Crystal record: TaNbZr2Ti4As4 (Amm2)

TaNbZr2Ti4As4 was modelled from HfZrTi2As2 (I4mm; itself a constructed crystal) by rearranging the Zr and Hf atoms into a pattern of space group Cmcm, then replacing 50% of the Hf by Nb in an ordered pattern, then replacing Hf by Ta.

Structure relaxed by r2SCAN in our DFT code. Also run on that structure: the hybrid HSE06 (our DFT code). Relaxed separately: PBEsol (our DFT code) and the machine-learned potential MACE-MPA-0.

Computing times, on virtual CPUs of a shared AMD EPYC server
Method | k-points | One run
r2SCAN (our DFT code) | 6×6×6 | 2.3 min on 1 CPU
r2SCAN (VASP) | 6×6×6 | not given
PBEsol (our DFT code) | 6×6×6 | 83 s on 1 CPU
rMS-RPBEl (VASP) | 6×6×6 | not given
r2SCAN (our DFT code, second run) | 6×6×6 | 96 s on 1 CPU
HSE06 (our DFT code) | 6×6×6 | 2.4 min on 8 CPUs
HSEsol (our DFT code) | 6×6×6 | 2.1 min on 8 CPUs
MACE-MPA-0 | n/a | under 1 s on 1 CPU
One run is the wall time to compute the 12-atom cell from scratch, at fixed geometry with those k-points, plus any analysis of its bands, orbitals and charges, which differs between methods.

HSE06 tends to make a metal's bands too wide and its moments too large, so a GGA is often nearer to measurement. The density of states is a broadened average over interpolated bands, and can be 20% or more from the value at the Fermi level itself.

{"space_group": "Amm2 (No. 38)", "abc_angstrom": [5.308, 5.303, 14.414], "angles": [90, 90, 90], "sites": [["Ti", "8f", 0.2497, 0.2502, 0.3216], ["As", "2b", 0.5, 0, 0.9544], ["As", "2a", 0, 0, 0.4527], ["As", "2b", 0.5, 0, 0.6903], ["As", "2a", 0, 0, 0.188], ["Zr", "2a", 0, 0, 0.642], ["Nb", "2b", 0.5, 0, 0.1451], ["Ta", "2a", 0, 0, 0.9967], ["Zr", "2b", 0.5, 0, 0.5007]]}

Formation energy (eV/atom): r2SCAN gives −0.875, PBEsol gives −0.845, MACE-MPA-0 gives −0.791
Volume per atom (Å³): r2SCAN gives 16.90, PBEsol gives 16.46, MACE-MPA-0 gives 16.74
Bulk modulus (GPa): MACE-MPA-0 gives 170
Density of states within 0.4 eV of E_F (states/eV per atom): r2SCAN gives 0.61, HSE06 gives 0.46, PBEsol gives 0.67

It has no band gap in r2SCAN. It has none in HSE06 or HSEsol either.

At 0 K, MACE-MPA-0 finds no imaginary vibration in a supercell of 48 atoms.